Relaxed structures from a DFT study of Pt on Ge's site at the perfect screw dislocation in Ge (Fd-3m)

They can include metastable forms and reference structures, such as a clean host or a free molecule. Learned potentials proposed many of the starting structures, and made any amorphous part.

The defect in the dipole's cell (Ge575Pt, charge -2), relaxed in r2SCAN:
576
Lattice="21.2816 -19.7002 2.0054 20.7081 19.7002 -2.014 0 0 16.0607" pbc="T T T"
Ge 30.177 10.249 -0.999
Ge 27.845 9.468 -0.769
Ge 13.865 6.91 -0.662
Ge 13.87 9.369 -0.733
Ge 25.531 6.186 -0.559
Ge 16.188 10.211 -0.586
Ge 23.177 10.283 -0.565
Ge 16.183 12.671 -0.555
Ge 25.488 13.589 -0.604
Ge 18.556 6.137 -0.489
Ge 20.871 6.981 -0.476
Ge 20.859 9.441 -0.521
Ge 23.167 12.745 -0.512
Ge 18.498 13.511 -0.471
Ge 18.589 3.68 -0.342
Ge 18.469 15.97 -0.333
Ge 20.776 16.823 -0.307
Ge 16.449 0.379 -0.033
Ge 40.793 0.403 0.008
Ge 20.706 19.279 -0.05
Ge 14.192 -0.478 0.056
Ge 5.832 0.477 0.1
Ge 25.758 -3.666 0.403
Ge 14.12 -2.941 0.371
Ge 5.709 2.924 0.38
Ge 36.072 3.642 0.413
Ge 28.079 -2.827 0.54
Ge 30.242 0.43 0.454
Ge 33.758 2.789 0.598
Ge 8.042 3.673 0.627
Ge 11.827 -6.297 0.747
Ge 11.842 -3.876 0.659
Ge 8.047 6.154 0.73
Ge 30.467 -6.952 0.855
Ge 31.357 6.966 0.883
Ge 10.361 9.427 1
Ge 31.359 9.426 0.959
Ge 9.472 -6.991 1.083
Ge 10.362 6.958 1.083
Ge 32.766 -6.097 1.186
Ge 32.738 -3.583 1.239
Ge 29.015 6.232 1.203
Ge 12.691 10.219 1.217
Ge 29.015 3.794 1.273
Ge 26.68 10.285 1.286
Ge 26.677 12.755 1.35
Ge 7.066 -2.775 1.441
Ge 12.753 2.797 1.402
Ge 15.053 6.107 1.393
Ge 17.363 9.402 1.437
Ge 24.353 9.467 1.425
Ge 15.007 13.498 1.436
Ge 22.046 6.166 1.539
Ge 17.372 6.943 1.491
Ge 24.362 7.007 1.457
Ge 19.68 10.244 1.485
Ge 19.669 12.703 1.529
Ge 21.983 13.546 1.521
Ge 4.751 -3.642 1.572
Ge 35.087 -2.905 1.572
Ge 26.722 2.905 1.588
Ge 15.071 3.645 1.553
Ge 10.756 -0.571 1.677
Ge 19.766 2.857 1.701
Ge 22.073 3.705 1.678
Ge 21.949 16.004 1.668
Ge 34.959 -0.45 1.888
Ge 26.683 0.444 1.915
Ge 17.545 -0.452 2.036
Ge 24.412 -0.402 1.99
Ge 2.284 0.438 1.994
Ge 12.972 0.37 1.97
Ge 19.848 0.403 1.981
Ge 37.289 0.385 1.995
Ge 6.968 -0.344 2.128
Ge 20.032 -16.841 2.279
Ge 22.339 -15.987 2.3
Ge 22.243 -3.696 2.299
Ge 17.599 -2.91 2.273
Ge 24.55 -2.847 2.342
Ge 22.319 -13.526 2.434
Ge 19.961 -6.996 2.437
Ge 22.274 -6.153 2.447
Ge 15.292 -3.756 2.38
Ge 37.257 2.833 2.364
Ge 4.54 3.742 2.394
Ge 17.66 -12.756 2.481
Ge 24.634 -12.684 2.513
Ge 17.654 -10.296 2.531
Ge 24.635 -10.222 2.543
Ge 19.97 -9.455 2.482
Ge 15.303 -6.214 2.525
Ge 15.341 -13.594 2.579
Ge 26.961 -6.918 2.615
Ge 10.628 -2.899 2.605
Ge 12.986 -9.501 2.738
Ge 26.953 -9.377 2.681
Ge 12.989 -7.049 2.742
Ge 29.32 -3.644 2.681
Ge 32.545 3.677 2.697
Ge 29.299 -6.117 2.806
Ge 9.2 3.006 2.758
Ge 32.543 6.135 2.83
Ge 9.1 0.596 3.049
Ge 30.177 10.265 3.02
Ge 30.107 0.609 3.051
Ge 33.971 -7.017 3.201
Ge 8.3 -6.13 3.16
Ge 30.198 3.022 3.246
Ge 11.55 6.114 3.16
Ge 8.32 -3.656 3.29
Ge 31.633 -2.862 3.334
Ge 11.552 3.644 3.314
Ge 27.853 7 3.275
Ge 13.864 9.406 3.279
Ge 27.85 9.466 3.267
Ge 13.872 6.938 3.353
Ge 16.19 10.219 3.425
Ge 23.174 10.275 3.448
Ge 25.484 13.577 3.399
Ge 18.548 6.13 3.524
Ge 25.529 6.193 3.462
Ge 20.864 6.975 3.534
Ge 20.855 9.435 3.491
Ge 16.179 12.679 3.455
Ge 23.166 12.736 3.5
Ge 18.495 13.519 3.543
Ge 36.269 -3.742 3.574
Ge 3.545 -2.84 3.641
Ge 16.264 2.821 3.621
Ge 25.551 3.735 3.589
Ge 38.579 -2.906 3.696
Ge 23.244 2.89 3.707
Ge 18.578 3.67 3.668
Ge 18.467 15.979 3.683
Ge 20.774 16.826 3.712
Ge 38.525 -0.447 3.944
Ge 27.968 -0.337 3.908
Ge 3.378 -0.394 3.991
Ge 21.016 -0.421 4.017
Ge 16.309 0.372 3.989
Ge 23.302 0.435 3.982
Ge 33.973 0.387 4.036
Ge 40.83 0.402 3.999
Ge 20.694 19.28 3.996
Ge 13.991 -0.493 4.104
Ge 5.636 0.459 4.08
Ge 23.518 -16.808 4.28
Ge 18.862 -16.024 4.326
Ge 18.769 -3.728 4.298
Ge 21.074 -2.875 4.273
Ge 18.792 -6.186 4.438
Ge 25.749 -3.64 4.418
Ge 14.117 -2.94 4.384
Ge 31.769 -0.567 4.365
Ge 5.709 2.922 4.396
Ge 36.066 3.647 4.439
Ge 18.834 -13.564 4.465
Ge 25.807 -13.501 4.524
Ge 21.15 -12.719 4.453
Ge 21.143 -10.258 4.493
Ge 23.462 -9.415 4.535
Ge 16.479 -7.027 4.521
Ge 23.456 -6.953 4.481
Ge 28.065 -2.78 4.533
Ge 14.167 -12.779 4.635
Ge 16.482 -9.484 4.554
Ge 25.775 -6.108 4.576
Ge 11.786 -3.688 4.635
Ge 33.746 2.808 4.598
Ge 28.128 -12.686 4.693
Ge 14.168 -10.326 4.698
Ge 28.131 -10.228 4.705
Ge 11.782 -6.168 4.748
Ge 7.989 3.857 4.681
Ge 8.002 6.277 4.76
Ge 30.468 -6.983 4.881
Ge 31.352 6.968 4.899
Ge 30.459 -9.443 4.957
Ge 10.364 9.427 5.018
Ge 31.354 9.429 4.974
Ge 9.466 -6.971 5.108
Ge 10.357 6.968 5.091
Ge 32.823 -6.29 5.211
Ge 32.831 -3.87 5.277
Ge 29.036 6.168 5.255
Ge 12.696 10.205 5.267
Ge 26.663 10.307 5.297
Ge 7.074 -2.814 5.423
Ge 12.766 2.757 5.448
Ge 29.035 3.697 5.359
Ge 15.049 6.098 5.406
Ge 24.347 9.468 5.441
Ge 26.661 12.765 5.367
Ge 17.371 6.938 5.507
Ge 24.352 7.009 5.473
Ge 17.362 9.401 5.451
Ge 19.682 10.243 5.499
Ge 19.671 12.705 5.542
Ge 15.015 13.485 5.461
Ge 21.989 13.549 5.533
Ge 4.757 -3.662 5.576
Ge 35.109 -2.932 5.595
Ge 26.71 2.921 5.612
Ge 15.079 3.628 5.573
Ge 22.038 6.17 5.552
Ge 9.067 0.55 5.695
Ge 19.757 2.859 5.711
Ge 22.064 3.711 5.689
Ge 21.958 16.009 5.681
Ge 35.183 -0.469 5.947
Ge 26.81 0.471 5.911
Ge 17.54 -0.454 5.999
Ge 6.852 -0.39 5.998
Ge 24.5 -0.389 6.01
Ge 19.824 0.404 5.966
Ge 37.442 0.375 6.023
Ge 12.86 0.324 6.136
Ge 2.286 0.435 6.062
Ge 20.045 -16.844 6.292
Ge 22.351 -15.995 6.312
Ge 22.247 -3.689 6.318
Ge 17.589 -2.909 6.279
Ge 22.327 -13.534 6.449
Ge 15.286 -3.759 6.398
Ge 24.558 -2.837 6.368
Ge 37.276 2.82 6.371
Ge 4.539 3.74 6.407
Ge 17.659 -12.754 6.5
Ge 24.641 -12.691 6.529
Ge 17.652 -10.295 6.548
Ge 19.969 -9.453 6.501
Ge 19.961 -6.994 6.457
Ge 15.302 -6.216 6.532
Ge 22.276 -6.148 6.465
Ge 15.34 -13.593 6.604
Ge 24.633 -10.232 6.558
Ge 26.951 -6.952 6.623
Ge 9.2 2.876 6.629
Ge 12.979 -9.493 6.723
Ge 26.959 -9.418 6.689
Ge 12.98 -7.034 6.707
Ge 29.268 -3.666 6.666
Ge 32.506 3.64 6.726
Ge 29.275 -6.136 6.814
Ge 10.63 -3.023 6.768
Ge 32.522 6.114 6.84
Ge 31.729 -0.628 6.972
Ge 30.171 10.261 7.036
Ge 10.728 -0.614 7.063
Ge 8.28 -6.124 7.184
Ge 31.622 -3.041 7.207
Ge 11.529 6.109 7.169
Ge 33.98 -7.043 7.28
Ge 8.28 -3.657 7.338
Ge 11.512 3.636 7.296
Ge 27.832 7.039 7.261
Ge 13.87 9.367 7.302
Ge 27.837 9.487 7.265
Ge 30.193 2.882 7.372
Ge 13.866 6.909 7.369
Ge 16.188 10.208 7.443
Ge 25.489 13.586 7.426
Ge 18.556 6.138 7.542
Ge 25.522 6.197 7.474
Ge 20.859 9.441 7.51
Ge 23.177 10.283 7.466
Ge 16.183 12.668 7.477
Ge 23.167 12.745 7.519
Ge 36.279 -3.759 7.595
Ge 3.563 -2.843 7.649
Ge 16.286 2.829 7.647
Ge 25.535 3.741 7.614
Ge 20.872 6.981 7.555
Ge 18.498 13.509 7.561
Ge 38.582 -2.911 7.721
Ge 23.229 2.893 7.718
Ge 18.593 3.68 7.69
Ge 18.47 15.968 7.702
Ge 20.776 16.821 7.725
Ge 33.855 0.311 7.905
Ge 38.535 -0.459 8.016
Ge 3.512 -0.393 8.018
Ge 20.975 -0.421 8.012
Ge 27.842 -0.392 8.026
Ge 16.454 0.382 7.999
Ge 23.271 0.436 7.96
Ge 40.814 0.401 8.041
Ge 20.701 19.275 7.995
Ge 14.196 -0.477 8.088
Ge 5.83 0.476 8.131
Ge 23.514 -16.807 8.307
Ge 18.871 -16.023 8.336
Ge 18.756 -3.725 8.309
Ge 21.06 -2.875 8.284
Ge 30.055 0.557 8.294
Ge 25.747 -3.665 8.432
Ge 14.121 -2.939 8.402
Ge 5.709 2.923 8.414
Ge 36.067 3.618 8.44
Ge 18.84 -13.565 8.479
Ge 25.809 -13.503 8.549
Ge 21.153 -12.721 8.465
Ge 21.143 -10.263 8.506
Ge 23.459 -9.42 8.549
Ge 16.467 -7.03 8.537
Ge 23.451 -6.962 8.496
Ge 18.781 -6.186 8.452
Ge 16.473 -9.49 8.571
Ge 25.77 -6.127 8.587
Ge 28.064 -2.821 8.575
Ge 33.752 2.748 8.571
Ge 14.147 -12.775 8.652
Ge 14.147 -10.307 8.709
Ge 11.842 -3.873 8.69
Ge 8.043 3.67 8.658
Ge 28.123 -12.668 8.76
Ge 28.126 -10.215 8.751
Ge 11.826 -6.293 8.779
Ge 8.046 6.15 8.762
Ge 30.461 -6.976 8.893
Ge 31.354 6.967 8.919
Ge 30.462 -9.441 8.974
Ge 10.357 9.421 9.036
Ge 31.359 9.429 8.988
Ge 9.471 -6.982 9.117
Ge 10.361 6.954 9.115
Ge 32.785 -6.192 9.235
Ge 29 6.274 9.248
Ge 32.785 -3.729 9.315
Ge 28.993 3.854 9.328
Ge 12.692 10.2 9.264
Ge 26.678 10.29 9.326
Ge 12.754 2.798 9.432
Ge 15.052 6.109 9.427
Ge 26.676 12.759 9.385
Ge 7.061 -2.771 9.47
Ge 17.372 6.944 9.522
Ge 24.361 7.011 9.495
Ge 17.362 9.403 9.469
Ge 24.351 9.471 9.459
Ge 19.68 10.243 9.517
Ge 15.007 13.485 9.472
Ge 4.75 -3.644 9.604
Ge 35.105 -2.941 9.604
Ge 26.712 2.919 9.618
Ge 15.072 3.647 9.585
Ge 22.046 6.167 9.573
Ge 19.667 12.702 9.562
Ge 21.982 13.546 9.552
Ge 10.756 -0.569 9.707
Ge 19.767 2.858 9.736
Ge 22.075 3.707 9.716
Ge 21.946 16.003 9.701
Ge 34.987 -0.497 9.936
Ge 26.631 0.458 9.944
Ge 24.375 -0.396 10.022
Ge 2.278 0.436 10.031
Ge 12.973 0.371 10
Ge 19.849 0.404 10.021
Ge 37.3 0.365 10.022
Ge 17.547 -0.451 10.071
Ge 6.964 -0.341 10.161
Ge 20.037 -16.843 10.313
Ge 22.341 -15.988 10.331
Ge 22.234 -3.699 10.326
Ge 17.599 -2.91 10.306
Ge 15.292 -3.756 10.412
Ge 24.535 -2.844 10.367
Ge 37.25 2.815 10.395
Ge 4.538 3.742 10.426
Ge 22.32 -13.529 10.466
Ge 17.654 -12.769 10.512
Ge 24.633 -12.687 10.544
Ge 19.964 -9.463 10.514
Ge 19.955 -7.002 10.467
Ge 22.268 -6.157 10.477
Ge 15.333 -13.613 10.606
Ge 17.647 -10.307 10.561
Ge 24.632 -10.228 10.573
Ge 26.952 -6.93 10.642
Ge 15.303 -6.213 10.556
Ge 10.625 -2.897 10.635
Ge 26.947 -9.385 10.711
Ge 29.307 -3.667 10.698
Ge 32.551 3.628 10.711
Ge 12.986 -9.498 10.769
Ge 12.989 -7.047 10.773
Ge 29.285 -6.133 10.834
Ge 9.199 3.007 10.791
Ge 32.547 6.098 10.846
Ge 30.119 0.567 10.9
Ge 9.098 0.597 11.08
Ge 30.179 10.263 11.053
Ge 8.299 -6.123 11.194
Ge 30.203 2.975 11.237
Ge 11.548 6.115 11.194
Ge 33.973 -7.044 11.263
Ge 8.315 -3.65 11.32
Ge 31.625 -2.918 11.3
Ge 11.552 3.644 11.345
Ge 27.858 7.006 11.328
Ge 13.862 9.403 11.324
Ge 27.85 9.47 11.31
Ge 13.871 6.936 11.391
Ge 25.483 13.578 11.432
Ge 25.533 6.194 11.498
Ge 20.854 9.435 11.523
Ge 16.189 10.217 11.46
Ge 23.172 10.277 11.481
Ge 16.177 12.675 11.493
Ge 23.164 12.738 11.532
Ge 36.27 -3.758 11.616
Ge 25.558 3.736 11.63
Ge 18.547 6.131 11.556
Ge 20.864 6.975 11.568
Ge 18.492 13.517 11.577
Ge 38.575 -2.911 11.731
Ge 3.542 -2.841 11.672
Ge 16.265 2.82 11.653
Ge 23.251 2.89 11.746
Ge 18.578 3.67 11.702
Ge 18.462 15.978 11.719
Ge 20.769 16.826 11.744
Ge 27.986 -0.333 11.876
Ge 38.494 -0.456 12
Ge 3.376 -0.394 12.024
Ge 33.896 0.32 12.05
Ge 16.311 0.372 12.022
Ge 23.313 0.436 12.034
Ge 40.803 0.397 12.041
Ge 20.684 19.28 12.028
Ge 13.992 -0.492 12.136
Ge 21.023 -0.42 12.06
Ge 5.633 0.462 12.112
Ge 23.516 -16.81 12.313
Ge 18.77 -3.73 12.33
Ge 21.076 -2.876 12.307
Ge 31.682 -0.656 12.294
Ge 18.854 -16.032 12.355
Ge 25.743 -3.639 12.431
Ge 14.117 -2.94 12.416
Ge 5.707 2.925 12.428
Ge 18.832 -13.572 12.497
Ge 21.148 -12.722 12.483
Ge 21.142 -10.261 12.523
Ge 23.455 -6.954 12.51
Ge 18.792 -6.189 12.469
Ge 28.05 -2.767 12.533
Ge 36.05 3.627 12.467
Ge 25.805 -13.502 12.556
Ge 16.48 -9.492 12.585
Ge 23.459 -9.416 12.564
Ge 16.478 -7.032 12.551
Ge 25.773 -6.106 12.601
Ge 33.735 2.761 12.625
Ge 14.165 -12.793 12.663
Ge 28.126 -12.686 12.725
Ge 14.165 -10.336 12.726
Ge 28.127 -10.23 12.735
Ge 11.784 -3.687 12.666
Ge 7.988 3.859 12.713
Ge 11.782 -6.167 12.78
Ge 8.001 6.28 12.792
Ge 30.459 -6.983 12.915
Ge 31.367 6.943 12.925
Ge 30.454 -9.443 12.99
Ge 31.359 9.411 12.998
Ge 9.466 -6.97 13.139
Ge 10.355 6.973 13.123
Ge 10.362 9.434 13.05
Ge 32.804 -6.277 13.255
Ge 32.799 -3.85 13.297
Ge 29.06 6.121 13.283
Ge 12.689 10.222 13.306
Ge 26.664 10.308 13.335
Ge 29.079 3.632 13.387
Ge 15.049 6.094 13.44
Ge 26.661 12.766 13.401
Ge 7.071 -2.81 13.455
Ge 12.762 2.759 13.482
Ge 17.37 6.938 13.539
Ge 24.354 7.007 13.508
Ge 17.362 9.401 13.484
Ge 24.347 9.467 13.473
Ge 19.681 10.243 13.531
Ge 15.011 13.49 13.496
Ge 4.755 -3.66 13.607
Ge 35.088 -2.945 13.623
Ge 26.737 2.907 13.642
Ge 15.078 3.625 13.604
Ge 22.039 6.169 13.585
Ge 19.671 12.705 13.573
Ge 21.988 13.551 13.565
Ge 9.067 0.552 13.725
Ge 19.76 2.858 13.745
Ge 22.067 3.71 13.723
Ge 21.956 16.012 13.712
Ge 26.899 0.46 13.945
Ge 17.543 -0.456 14.033
Ge 35.06 -0.5 14.027
Ge 6.851 -0.386 14.028
Ge 24.561 -0.387 14.048
Ge 19.828 0.403 14.004
Ge 2.279 0.435 14.094
Ge 37.352 0.36 14.072
Ge 12.856 0.325 14.166
Ge 20.035 -16.848 14.324
Ge 22.342 -15.997 14.342
Ge 22.258 -3.686 14.348
Ge 17.592 -2.911 14.31
Ge 15.287 -3.761 14.429
Ge 24.574 -2.837 14.396
Ge 37.258 2.812 14.407
Ge 4.536 3.743 14.436
Ge 22.325 -13.536 14.479
Ge 17.654 -12.762 14.529
Ge 19.969 -9.455 14.531
Ge 19.964 -6.994 14.487
Ge 22.281 -6.147 14.495
Ge 15.336 -13.608 14.633
Ge 24.639 -12.689 14.559
Ge 17.652 -10.3 14.578
Ge 24.634 -10.23 14.587
Ge 26.957 -6.94 14.648
Ge 15.302 -6.219 14.562
Ge 26.959 -9.409 14.718
Ge 12.98 -7.038 14.736
Ge 29.26 -3.624 14.653
Ge 9.198 2.877 14.659
Ge 12.981 -9.499 14.753
Ge 29.281 -6.108 14.846
Ge 10.629 -3.023 14.799
Pt 31.681 -0.426 14.807
Ge 32.545 3.636 14.761
Ge 32.535 6.106 14.875
Ge 31.573 -2.807 15.139
Ge 10.726 -0.613 15.093
Ge 8.281 -6.126 15.216
Ge 11.528 6.111 15.199
Ge 33.969 -7.017 15.318
Ge 11.509 3.638 15.329
Ge 27.847 7.012 15.282
Ge 8.279 -3.657 15.365
Ge 30.273 2.771 15.385
Ge 36.263 -3.755 15.629
Ge 25.551 3.728 15.639
Ge 3.562 -2.841 15.679
Ge 16.283 2.826 15.677
Ge 23.24 2.889 15.747
Ge 38.569 -2.91 15.754
Ge 38.505 -0.456 16.041
Ge 3.514 -0.391 16.045
Ge 20.997 -0.421 16.042
Ge 23.304 0.431 15.989
Ge 33.673 0.35 16.003
Ge 27.964 -0.395 16.083
Ge 23.51 -16.806 16.336
Ge 18.763 -3.723 16.34
Ge 21.07 -2.875 16.315
Ge 18.857 -16.028 16.366
Ge 18.836 -13.568 16.51
Ge 21.15 -12.722 16.493
Ge 21.145 -10.263 16.536
Ge 23.456 -6.96 16.527
Ge 18.785 -6.184 16.483
Ge 25.809 -13.498 16.578
Ge 16.477 -9.488 16.601
Ge 23.461 -9.419 16.578
Ge 16.47 -7.029 16.567
Ge 25.777 -6.126 16.616
Ge 14.154 -12.774 16.68
Ge 14.151 -10.307 16.739
Ge 28.123 -12.66 16.79
Ge 28.129 -10.203 16.779
Ge 30.465 -9.424 17.006
